Relaxed structures from a DFT study of N on O's site at the threading screw (c-type) dislocation in ZnO (P63mc)

They can include metastable forms and reference structures, such as a clean host or a free molecule. Learned potentials proposed many of the starting structures, and made any amorphous part.

Carriers that the clean core traps (336 O and 336 Zn atoms, charge +2), relaxed in r2SCAN:
672
Lattice="17.7143 -19.567 2.6031 20.9673 19.567 -2.603 0 0 10.4225" pbc="T T T"
O 27.648 12.117 -1.498
O 18.04 12.123 -1.419
O 16.434 14.904 -1.414
O 21.23 12.134 -1.286
O 24.445 12.128 -1.311
O 19.609 14.977 -1.191
Zn 14.751 10.246 -1.081
O 22.835 14.955 -1.131
Zn 16.39 7.486 -0.871
Zn 27.698 10.245 -0.91
Zn 16.372 12.996 -0.878
O 21.21 17.775 -0.879
Zn 26.087 7.442 -0.755
Zn 17.999 10.245 -0.811
Zn 19.603 7.446 -0.677
Zn 24.464 10.249 -0.72
Zn 21.225 10.25 -0.691
Zn 26.089 13.043 -0.719
Zn 19.605 13.058 -0.673
Zn 17.98 4.659 -0.586
Zn 22.845 7.453 -0.636
Zn 22.847 13.046 -0.617
Zn 17.96 15.851 -0.585
Zn 21.217 4.667 -0.466
Zn 24.472 4.661 -0.487
Zn 21.225 15.84 -0.438
Zn 19.601 1.887 -0.227
Zn 22.832 1.892 -0.19
O 5.134 4.654 -0.136
Zn 1.913 0.893 0.068
Zn 5.133 0.89 0.067
Zn 37.385 0.866 0.114
O 9.769 2.133 0.148
O 8.308 4.778 0.061
Zn 14.583 -0.883 0.172
Zn 24.413 -0.888 0.196
Zn 8.321 0.848 0.163
O 29.055 -2.097 0.334
O 34.058 4.651 0.269
Zn 27.618 -0.797 0.367
O 9.996 7.461 0.401
Zn 16.336 -3.658 0.512
Zn 6.738 3.666 0.473
Zn 26.036 -3.674 0.59
O 11.65 4.651 0.582
O 11.6 10.263 0.558
O 30.955 -4.618 0.712
Zn 11.538 1.54 0.732
Zn 13.122 -3.583 0.845
O 30.931 4.624 0.79
Zn 8.286 6.579 0.837
O 13.218 7.471 0.768
Zn 30.815 -1.538 0.896
Zn 9.833 3.927 0.902
O 29.258 7.427 0.943
O 14.811 10.284 0.9
Zn 27.595 -6.582 0.962
O 8.273 -4.618 1.07
Zn 29.128 -3.915 1.062
O 33.102 1.681 1.075
O 29.849 1.836 1.107
O 13.441 1.998 1.061
O 14.832 4.7 1.122
O 16.426 7.476 1.107
O 27.634 10.233 1.068
O 16.399 13.119 1.095
Zn 11.562 -6.492 1.236
O 32.727 -1.958 1.16
O 9.949 -1.718 1.179
Zn 32.6 3.705 1.185
O 27.684 4.582 1.241
Zn 11.543 6.527 1.199
O 26.046 7.421 1.223
O 18.019 10.288 1.165
Zn 30.856 -6.519 1.325
O 19.61 7.445 1.301
O 22.83 7.441 1.345
O 21.22 10.27 1.287
O 24.433 10.264 1.258
O 19.613 13.108 1.303
O 26.035 13.086 1.261
Zn 9.952 -9.315 1.39
O 5.096 -4.618 1.381
O 17.987 4.617 1.393
Zn 30.939 6.514 1.385
Zn 13.141 9.337 1.371
O 22.823 13.087 1.36
O 17.989 15.936 1.383
Zn 9.967 -3.692 1.489
O 21.207 4.628 1.514
O 24.452 4.613 1.496
Zn 29.304 9.312 1.547
Zn 14.736 12.137 1.536
O 21.211 15.901 1.537
Zn 8.347 -6.509 1.604
O 6.709 -1.813 1.552
Zn 29.373 3.655 1.626
Zn 13.145 3.828 1.638
Zn 14.754 6.588 1.639
Zn 32.463 -3.828 1.747
O 3.491 -1.809 1.708
O 35.662 -1.722 1.661
O 16.338 1.772 1.655
O 25.989 1.818 1.724
Zn 27.706 6.503 1.744
Zn 16.365 9.35 1.687
Zn 27.662 12.08 1.74
O 19.561 1.816 1.753
O 22.77 1.834 1.79
Zn 26.063 9.305 1.807
Zn 17.971 12.142 1.81
Zn 16.319 14.956 1.784
Zn 17.966 6.523 1.893
Zn 19.591 9.327 1.876
Zn 22.83 9.327 1.922
Zn 21.207 12.125 1.942
Zn 24.45 12.12 1.919
Zn 6.757 -3.742 1.982
O 1.87 0.979 2.048
Zn 16.327 3.724 1.984
Zn 21.206 6.536 2.013
Zn 24.452 6.531 1.977
Zn 19.575 14.929 2.037
Zn 3.507 -3.736 2.145
O 17.915 -0.992 2.083
O 21.189 -0.974 2.1
O 5.137 0.982 2.054
O 37.254 1.01 2.093
Zn 26.103 3.761 2.122
Zn 22.829 14.91 2.099
O 14.553 -1.049 2.204
O 24.456 -0.97 2.191
Zn 8.265 -0.928 2.247
Zn 11.065 -0.65 2.231
O 8.359 1.01 2.162
Zn 19.57 3.743 2.183
Zn 22.818 3.76 2.226
Zn 33.942 -0.992 2.316
Zn 14.614 0.961 2.275
O 19.596 -14.912 2.414
O 19.57 -3.751 2.369
O 22.824 -3.748 2.414
Zn 5.128 -0.959 2.411
O 27.663 -1.031 2.383
Zn 37.315 -0.946 2.447
Zn 30.354 0.655 2.403
O 33.697 1.161 2.369
Zn 21.203 17.692 2.352
O 16.332 -14.916 2.527
O 16.316 -3.754 2.489
Zn 1.888 -0.954 2.458
Zn 17.932 0.947 2.455
Zn 21.149 0.953 2.515
Zn 24.315 0.965 2.544
O 6.755 3.755 2.464
O 17.97 -12.13 2.619
O 21.215 -12.12 2.583
O 19.588 -9.325 2.628
O 17.963 -6.529 2.602
O 21.201 -6.527 2.556
O 26.069 -3.789 2.583
O 24.429 -12.079 2.703
O 16.355 -9.338 2.748
O 22.819 -9.312 2.663
O 24.448 -6.545 2.667
Zn 27.132 0.739 2.707
O 11.545 1.112 2.671
O 14.732 -12.113 2.826
O 14.723 -6.574 2.805
O 13.073 -3.802 2.831
Zn 16.279 -1.806 2.842
Zn 19.546 -1.831 2.806
O 30.851 -1.105 2.849
Zn 3.515 1.828 2.774
O 8.35 6.567 2.813
O 26.074 -9.335 2.856
O 27.678 -6.56 2.939
Zn 22.787 -1.833 2.86
Zn 6.729 1.825 2.884
Zn 35.723 1.88 2.913
O 9.954 3.849 2.853
Zn 17.999 -15.877 2.991
Zn 21.224 -15.885 2.966
O 13.105 -9.32 3.019
O 29.269 -3.825 3.014
Zn 25.978 -1.906 3.038
O 9.987 9.318 3.007
Zn 17.963 -4.621 3.116
Zn 21.182 -4.627 3.073
Zn 5.11 4.631 3.085
Zn 14.771 -15.895 3.174
Zn 19.609 -13.08 3.166
Zn 22.819 -13.084 3.21
O 11.492 -12.113 3.16
Zn 19.59 -7.443 3.222
O 11.487 -6.512 3.215
Zn 24.394 -4.654 3.181
Zn 9.824 1.918 3.187
O 32.432 3.837 3.152
O 11.602 6.497 3.181
Zn 16.389 -13.074 3.285
Zn 17.999 -10.269 3.292
Zn 21.204 -10.264 3.253
Zn 16.392 -7.454 3.342
Zn 22.795 -7.439 3.259
O 30.926 -6.479 3.307
Zn 14.77 -4.672 3.306
Zn 24.401 -10.236 3.376
O 9.884 -9.319 3.368
Zn 13.191 -1.937 3.391
Zn 29.141 -1.918 3.42
Zn 8.259 4.68 3.367
O 30.836 6.531 3.368
O 13.205 9.296 3.35
Zn 14.778 -10.242 3.487
Zn 26.004 -7.468 3.452
Zn 27.571 -4.691 3.509
O 9.761 -3.844 3.457
Zn 34.177 4.717 3.484
O 29.243 9.32 3.527
O 14.812 12.116 3.511
Zn 13.174 -13.043 3.564
Zn 27.644 -10.243 3.633
Zn 13.167 -7.442 3.641
O 8.246 -6.554 3.583
O 13.14 3.582 3.606
O 29.112 3.781 3.621
O 14.789 6.46 3.612
Zn 9.926 7.444 3.62
O 32.476 -3.562 3.71
O 27.614 6.538 3.725
O 16.409 9.29 3.663
O 27.629 12.108 3.717
Zn 11.561 -10.245 3.811
Zn 29.248 -7.437 3.756
Zn 11.541 -4.62 3.801
Zn 32.364 2.04 3.767
Zn 11.477 4.641 3.836
O 26.025 9.316 3.785
Zn 11.536 10.25 3.793
O 18.022 12.117 3.785
O 16.434 14.948 3.754
O 11.342 -1.384 3.945
O 18.001 6.467 3.87
O 19.62 9.293 3.853
O 22.831 9.301 3.901
O 21.234 12.118 3.92
O 24.442 12.137 3.897
Zn 9.947 -7.451 4.005
Zn 30.803 -4.637 3.961
O 6.674 -3.65 3.97
O 16.37 3.646 3.962
Zn 30.812 4.693 3.99
O 21.217 6.484 3.99
O 24.426 6.478 3.957
Zn 13.122 7.439 4.017
O 19.636 14.93 4.017
O 3.461 -3.674 4.122
O 26.023 3.641 4.113
Zn 14.747 10.24 4.132
O 22.85 14.947 4.078
O 8.179 -0.792 4.227
O 30.617 1.31 4.191
O 19.589 3.679 4.16
O 22.809 3.678 4.205
Zn 29.288 7.478 4.168
Zn 9.555 -2.145 4.322
O 33.972 -0.767 4.282
O 14.603 0.839 4.272
Zn 12.758 1.726 4.332
Zn 14.683 4.609 4.313
Zn 16.345 7.433 4.336
Zn 27.679 10.241 4.31
Zn 16.361 13.039 4.299
O 21.246 17.746 4.331
Zn 8.27 -4.764 4.354
Zn 32.105 -1.711 4.406
O 1.848 -0.887 4.433
O 5.059 -0.877 4.389
O 37.288 -0.869 4.416
O 17.924 0.89 4.43
Zn 17.976 10.236 4.39
O 21.167 0.895 4.491
O 24.375 0.887 4.519
Zn 28.822 2.136 4.547
Zn 27.602 4.761 4.492
Zn 19.577 7.441 4.53
Zn 26.039 7.482 4.462
Zn 21.212 10.238 4.519
Zn 24.445 10.263 4.491
Zn 19.603 13.021 4.533
Zn 26.082 13.056 4.492
Zn 5.101 -4.655 4.606
O 27.455 0.786 4.573
Zn 17.928 4.643 4.627
Zn 22.821 7.453 4.577
Zn 22.84 13.042 4.593
Zn 17.99 15.782 4.629
Zn 21.182 4.665 4.744
Zn 24.423 4.667 4.713
O 16.342 -1.875 4.83
O 19.587 -1.873 4.787
O 22.846 -1.874 4.839
Zn 35.621 -1.851 4.788
O 3.537 1.879 4.753
Zn 16.225 1.858 4.785
Zn 21.235 15.819 4.768
O 21.215 -15.817 4.946
Zn 3.476 -1.881 4.946
Zn 6.68 -1.871 4.875
O 6.832 1.864 4.868
O 35.693 1.902 4.876
O 17.958 -15.808 4.97
O 26.118 -1.888 5.016
Zn 19.525 1.884 4.979
Zn 22.753 1.893 5.044
O 19.597 -13.037 5.144
O 17.96 -4.646 5.095
O 21.213 -4.648 5.052
O 10.165 1.882 5.118
Zn 25.91 1.929 5.109
O 5.163 4.644 5.067
O 14.692 -15.786 5.161
O 22.836 -13.031 5.19
O 21.214 -10.238 5.231
O 19.592 -7.441 5.201
O 22.834 -7.436 5.237
O 24.47 -4.657 5.162
O 16.347 -13.027 5.264
O 17.984 -10.254 5.269
O 16.378 -7.48 5.318
O 14.785 -4.77 5.285
Zn 17.965 -0.886 5.306
Zn 21.2 -0.898 5.33
Zn 1.918 0.903 5.27
Zn 5.171 0.892 5.279
Zn 37.373 0.894 5.294
O 8.418 4.65 5.336
Zn 17.987 -17.727 5.39
O 24.449 -10.225 5.352
O 26.08 -7.453 5.428
O 13.319 -2.124 5.365
O 29.462 -1.869 5.351
Zn 24.449 -0.895 5.412
Zn 14.771 -0.84 5.387
Zn 8.511 0.884 5.365
O 13.114 -12.992 5.542
O 14.732 -10.223 5.465
O 27.724 -4.658 5.478
Zn 34.175 0.844 5.45
O 34.14 4.78 5.456
Zn 19.609 -14.936 5.648
O 13.098 -7.453 5.623
Zn 19.588 -3.675 5.603
Zn 22.819 -3.686 5.643
Zn 27.766 -0.958 5.611
O 10.008 7.446 5.599
O 29.33 -7.456 5.735
Zn 16.357 -3.658 5.703
Zn 6.757 3.661 5.704
Zn 16.392 -14.921 5.756
Zn 21.212 -12.117 5.815
O 11.495 -10.252 5.791
Zn 17.992 -6.474 5.829
Zn 21.204 -6.48 5.791
O 11.442 -4.642 5.798
Zn 26.04 -3.697 5.847
O 32.619 2.08 5.752
O 11.639 4.645 5.808
O 11.596 10.245 5.771
Zn 18.008 -12.125 5.854
Zn 19.604 -9.296 5.861
Zn 22.808 -9.291 5.903
Zn 24.426 -6.493 5.905
O 30.95 -4.652 5.929
Zn 11.548 -1.539 5.94
Zn 14.798 -12.088 6.046
Zn 24.402 -12.099 5.95
Zn 16.409 -9.32 5.984
O 9.876 -7.458 5.987
Zn 9.968 3.583 6.045
O 30.768 4.674 5.989
Zn 8.339 6.49 6.031
O 13.203 7.443 5.993
Zn 26.034 -9.315 6.089
Zn 14.81 -6.568 6.059
Zn 13.26 -3.915 6.123
O 14.808 10.247 6.109
Zn 27.65 -6.514 6.159
Zn 29.269 -3.62 6.201
Zn 30.761 1.436 6.161
O 29.224 7.481 6.151
Zn 13.167 -9.31 6.251
O 8.256 -4.693 6.328
O 9.643 -1.993 6.265
Zn 32.573 4.044 6.263
O 14.809 4.613 6.285
O 16.408 7.437 6.312
O 27.641 10.288 6.289
O 16.448 12.998 6.276
Zn 11.559 -12.109 6.399
Zn 11.551 -6.513 6.417
O 13.129 1.714 6.399
Zn 11.525 6.493 6.437
O 26.015 7.475 6.439
O 18.029 10.23 6.366
O 32.476 -1.705 6.462
O 28.953 1.988 6.528
O 27.586 4.701 6.468
O 19.614 7.426 6.509
O 21.229 10.257 6.498
O 24.43 10.283 6.469
O 19.635 13.067 6.513
O 26.052 13.108 6.472
Zn 9.95 -9.317 6.596
Zn 30.846 -6.517 6.567
O 5.099 -4.607 6.585
O 17.987 4.616 6.61
Zn 30.897 6.579 6.602
O 22.826 7.442 6.556
Zn 13.137 9.311 6.581
O 22.837 13.088 6.572
O 18.038 15.865 6.617
Zn 13.116 3.69 6.703
O 21.212 4.618 6.724
O 24.432 4.619 6.693
Zn 14.746 12.102 6.73
O 21.243 15.888 6.748
Zn 9.943 -3.82 6.848
Zn 32.446 -3.734 6.783
O 35.773 -1.853 6.772
O 6.743 -1.767 6.847
O 16.369 1.814 6.782
Zn 14.739 6.507 6.811
Zn 29.304 9.359 6.769
Zn 8.335 -6.577 6.852
O 3.512 -1.809 6.926
Zn 16.361 9.312 6.888
O 19.578 1.816 6.959
O 22.809 1.816 7.02
Zn 29.256 3.86 7.021
Zn 27.672 6.598 6.994
Zn 26.069 9.356 7.029
Zn 18.014 12.067 7.025
Zn 16.436 14.775 7.032
O 26.017 1.805 7.055
Zn 17.965 6.522 7.102
Zn 19.608 9.302 7.089
Zn 22.842 9.324 7.136
Zn 24.472 12.138 7.132
Zn 6.759 -3.717 7.181
Zn 16.325 3.743 7.207
Zn 21.21 6.525 7.224
Zn 24.447 6.533 7.19
Zn 21.237 12.106 7.158
O 17.949 -0.981 7.293
O 21.21 -0.975 7.312
O 1.936 0.974 7.25
O 5.188 0.993 7.263
O 37.416 0.962 7.27
Zn 19.639 14.875 7.253
Zn 22.867 14.909 7.312
O 17.991 -17.674 7.366
Zn 3.514 -3.735 7.361
Zn 34.167 -1.072 7.43
O 14.725 -1.013 7.388
O 24.475 -0.98 7.394
O 8.543 1.051 7.399
Zn 19.573 3.741 7.389
Zn 22.82 3.746 7.444
Zn 26.069 3.768 7.357
Zn 8.466 -0.955 7.473
Zn 12.025 0.637 7.45
Zn 14.817 0.925 7.474
O 34.313 0.902 7.468
O 19.612 -14.913 7.628
O 22.836 -3.751 7.622
O 19.588 -3.746 7.583
O 27.805 -1.031 7.62
Zn 37.349 -0.977 7.642
Zn 5.143 -0.945 7.636
Zn 31.336 -0.728 7.599
Zn 21.275 17.676 7.562
O 16.354 -14.904 7.736
O 16.336 -3.753 7.693
Zn 1.905 -0.955 7.664
Zn 17.947 0.96 7.652
Zn 21.172 0.953 7.723
Zn 27.683 0.956 7.683
O 6.775 3.756 7.683
O 17.986 -12.125 7.831
O 21.233 -12.126 7.795
O 19.601 -9.327 7.839
O 17.976 -6.53 7.809
O 21.213 -6.531 7.769
O 26.08 -3.748 7.824
Zn 24.392 0.948 7.789
O 24.471 -12.127 7.925
O 22.838 -9.325 7.879
O 24.456 -6.534 7.883
O 11.537 -1.124 7.886
Zn 32.782 1.929 7.95
O 14.764 -12.069 8.024
O 16.373 -9.324 7.96
O 14.744 -6.563 8.035
Zn 19.573 -1.825 8.024
Zn 3.566 1.836 7.981
Zn 6.821 1.81 8.033
O 10.018 3.8 8.033
O 8.366 6.574 8.006
O 26.078 -9.345 8.064
O 27.686 -6.576 8.132
O 13.137 -3.848 8.074
Zn 16.359 -1.821 8.117
Zn 22.815 -1.835 8.067
O 31.034 1.101 8.13
Zn 35.934 1.868 8.101
Zn 18.011 -15.875 8.205
Zn 21.242 -15.886 8.175
O 13.109 -9.311 8.23
O 29.315 -3.802 8.186
Zn 26.061 -1.819 8.212
O 9.982 9.318 8.22
Zn 17.984 -4.625 8.317
Zn 21.198 -4.631 8.285
O 32.538 3.785 8.275
Zn 5.132 4.625 8.308
Zn 14.785 -15.864 8.387
Zn 19.622 -13.08 8.378
Zn 22.835 -13.095 8.425
O 11.486 -12.105 8.384
Zn 19.602 -7.445 8.433
O 11.489 -6.493 8.4
Zn 24.414 -4.637 8.403
Zn 13.264 -1.917 8.415
O 11.601 6.511 8.417
Zn 16.399 -13.063 8.491
Zn 18.011 -10.267 8.507
Zn 21.215 -10.269 8.465
Zn 22.81 -7.446 8.47
O 30.915 -6.52 8.545
Zn 8.324 4.674 8.504
Zn 24.42 -10.271 8.581
O 9.886 -9.287 8.578
Zn 16.414 -7.45 8.57
Zn 14.833 -4.674 8.592
Zn 27.613 -4.691 8.641
Zn 9.906 1.939 8.597
O 30.87 6.478 8.576
O 13.207 9.314 8.56
Zn 14.794 -10.21 8.705
Zn 26.012 -7.472 8.651
O 32.63 -3.887 8.744
O 13.325 3.838 8.672
Zn 34.233 4.69 8.719
O 29.255 9.291 8.745
O 14.82 12.12 8.712
Zn 13.216 -12.944 8.806
Zn 27.641 -10.266 8.842
Zn 13.167 -7.429 8.841
O 8.3 -6.456 8.827
O 9.945 -3.582 8.816
Zn 29.151 -1.962 8.779
O 14.841 6.55 8.791
Zn 9.924 7.445 8.842
O 16.427 9.329 8.868
Zn 11.558 -10.222 9.021
Zn 29.234 -7.459 8.98
O 29.322 3.634 8.971
Zn 11.548 4.625 9.008
O 27.665 6.463 8.968
O 26.047 9.293 9.005
Zn 11.532 10.246 9.002
Zn 11.612 -4.633 9.053
Zn 30.842 -4.65 9.135
O 18.021 6.481 9.084
O 19.634 9.298 9.068
O 22.84 9.304 9.114
Zn 9.968 -7.424 9.239
O 6.715 -3.641 9.159
O 11.746 1.369 9.164
O 16.411 3.65 9.196
Zn 31 4.637 9.24
O 21.235 6.486 9.202
O 24.447 6.475 9.168
Zn 13.14 7.453 9.209
O 3.495 -3.673 9.339
O 31.027 -1.424 9.297
O 26.073 3.671 9.33
O 34.238 -0.984 9.404
O 19.625 3.68 9.368
O 22.846 3.688 9.421
Zn 29.327 7.441 9.389
Zn 8.401 -4.602 9.521
Zn 10.319 -1.722 9.535
O 8.476 -0.834 9.471
O 14.907 0.79 9.454
Zn 13.531 2.144 9.541
Zn 6.738 -7.417 9.552
O 1.904 -0.891 9.644
O 5.154 -0.886 9.613
O 37.36 -0.889 9.628
O 18.022 0.879 9.63
Zn 29.632 1.747 9.59
Zn 14.814 4.764 9.571
Zn 32.786 -2.236 9.662
O 21.23 0.895 9.7
O 27.807 0.883 9.693
Zn 27.75 4.63 9.688
Zn 5.154 -4.632 9.821
O 24.477 0.901 9.761
Zn 6.854 -1.851 9.978
O 19.558 -1.87 10.004
O 22.823 -1.872 10.05
O 3.513 1.881 9.962
O 6.75 1.881 10.021
Zn 35.812 -1.968 10.119
Zn 3.548 -1.876 10.149
O 16.261 -1.862 10.1
Zn 16.401 1.874 10.106
Zn 26.148 1.878 10.143
O 35.724 1.874 10.089
O 17.986 -15.81 10.187
O 21.236 -15.81 10.155
O 26.072 -1.855 10.197
Zn 34.21 0.718 10.2
O 17.929 -4.64 10.299
O 21.194 -4.646 10.264
O 12.927 -1.881 10.346
O 14.748 -15.795 10.372
O 19.597 -13.027 10.356
O 22.836 -13.038 10.402
O 21.205 -10.236 10.442
O 19.573 -7.435 10.412
O 22.82 -7.436 10.446
O 24.449 -4.651 10.381
O 16.355 -13.017 10.472
O 17.968 -10.234 10.484
O 16.334 -7.437 10.544
Zn 17.923 -0.889 10.522
Zn 21.178 -0.896 10.538
Zn 18.074 -17.73 10.611
O 24.435 -10.24 10.556
O 26.041 -7.49 10.629
O 27.628 -4.768 10.62
O 14.672 -4.649 10.56
O 14.726 -10.221 10.681
O 13.134 -13.011 10.777
O 13.08 -7.446 10.82
Zn 19.568 -3.676 10.812
Zn 19.633 -14.926 10.858
Zn 22.801 -3.683 10.855
Zn 16.428 -14.907 10.969
Zn 21.218 -12.115 11.027
O 11.494 -10.253 10.997
O 29.314 -7.452 10.962
Zn 17.976 -6.467 11.048
Zn 21.192 -6.479 11
O 11.448 -4.647 11.024
Zn 18.011 -12.108 11.064
Zn 24.412 -12.116 11.149
Zn 19.598 -9.29 11.073
Zn 22.804 -9.293 11.108
Zn 24.414 -6.491 11.109
Zn 16.391 -9.288 11.196
O 9.884 -7.451 11.214
Zn 14.813 -12.082 11.274
Zn 26.015 -9.342 11.3
Zn 14.752 -6.486 11.254
Zn 13.163 -9.296 11.463
Zn 11.571 -12.109 11.606
O 17.984 -17.685 12.592
